Relaxed surfaces of YPd3 (Pm-3m)

Miller indices refer to the conventional cell with roughly a = 4.1 Å. A slab's termination, or an adsorbate's site, needn't be the most stable one. Unless it was free, the lattice is the bulk crystal's, which may come from another functional.

A (111) slab with O added as an adsorbate (OPd36Y12), relaxed in RPBE with the first 24 atoms held:
49
Lattice="8.8453 5.1068 0 0 10.2136 0 0 0 22.5221" pbc="T T F"
Y 0 0 6.438
Y 2.948 5.107 6.438
Y 5.897 10.214 6.438
Pd 1.488 2.545 6.455
Pd 4.409 2.545 6.455
Pd 0 5.123 6.455
Pd 5.897 5.123 6.455
Pd 1.46 7.652 6.455
Pd 4.436 7.652 6.455
Pd 7.357 7.652 6.455
Pd 2.948 10.229 6.455
Pd 7.385 12.759 6.455
Pd 1.463 0.844 8.807
Y 0 3.405 8.787
Pd 2.948 3.418 8.807
Y 5.897 3.405 8.787
Pd 1.486 5.951 8.807
Pd 4.411 5.951 8.807
Pd 7.383 5.951 8.807
Pd 0 8.525 8.807
Y 2.948 8.511 8.787
Pd 5.897 8.525 8.807
Pd 4.434 11.058 8.807
Pd 7.359 11.058 8.807
Pd 0 1.695 11.209
Pd 1.493 4.265 11.201
Pd 4.409 4.265 11.201
Pd 7.39 4.268 11.216
Y 0 6.813 11.228
Pd 2.926 6.798 11.239
Y 5.89 6.807 11.217
Pd 1.455 9.375 11.216
Pd 4.437 9.371 11.201
Pd 7.352 9.371 11.201
Y 2.956 11.914 11.217
Pd 5.92 11.904 11.239
Pd 1.492 2.594 13.548
Pd 4.429 2.56 13.539
Pd 0 5.047 13.521
Pd 5.853 5.099 13.541
Pd 4.416 7.667 13.539
Pd 7.354 7.701 13.548
Pd 2.992 10.206 13.541
Y 2.955 5.113 13.604
Pd 1.551 7.643 13.599
Y 5.89 10.219 13.604
Pd 7.294 12.75 13.599
Y 0 0.043 13.755
O 0 8.463 14.812

A (111) slab with O added as an adsorbate (OPd36Y12), relaxed in RPBE with the first 24 atoms held:
49
Lattice="8.8453 5.1068 0 0 10.2136 0 0 0 22.5221" pbc="T T F"
Y 0 0 6.438
Y 2.948 5.107 6.438
Y 5.897 10.214 6.438
Pd 1.488 2.545 6.455
Pd 4.409 2.545 6.455
Pd 0 5.123 6.455
Pd 5.897 5.123 6.455
Pd 1.46 7.652 6.455
Pd 4.436 7.652 6.455
Pd 7.357 7.652 6.455
Pd 2.948 10.229 6.455
Pd 7.385 12.759 6.455
Pd 1.463 0.844 8.807
Y 0 3.405 8.787
Pd 2.948 3.418 8.807
Y 5.897 3.405 8.787
Pd 1.486 5.951 8.807
Pd 4.411 5.951 8.807
Pd 7.383 5.951 8.807
Pd 0 8.525 8.807
Y 2.948 8.511 8.787
Pd 5.897 8.525 8.807
Pd 4.434 11.058 8.807
Pd 7.359 11.058 8.807
Pd 0 1.694 11.192
Pd 1.514 4.244 11.233
Pd 4.413 4.262 11.206
Y 0 6.798 11.213
Pd 2.952 6.791 11.204
Y 5.902 6.803 11.225
Pd 1.461 9.367 11.205
Pd 4.432 9.369 11.206
Pd 7.331 9.35 11.233
Y 2.944 11.91 11.225
Pd 5.893 11.898 11.204
Pd 7.384 14.474 11.205
Pd 4.408 2.562 13.53
Pd 5.844 5.083 13.538
Pd 0 5.172 13.547
Pd 4.437 7.669 13.53
Pd 3.001 10.19 13.538
Pd 1.453 2.644 13.61
Y 2.949 5.111 13.606
Pd 1.53 7.64 13.55
Pd 7.393 7.751 13.61
Y 5.897 10.218 13.606
Pd 7.315 12.747 13.55
Y 0 10.141 13.708
O 0 1.669 14.839
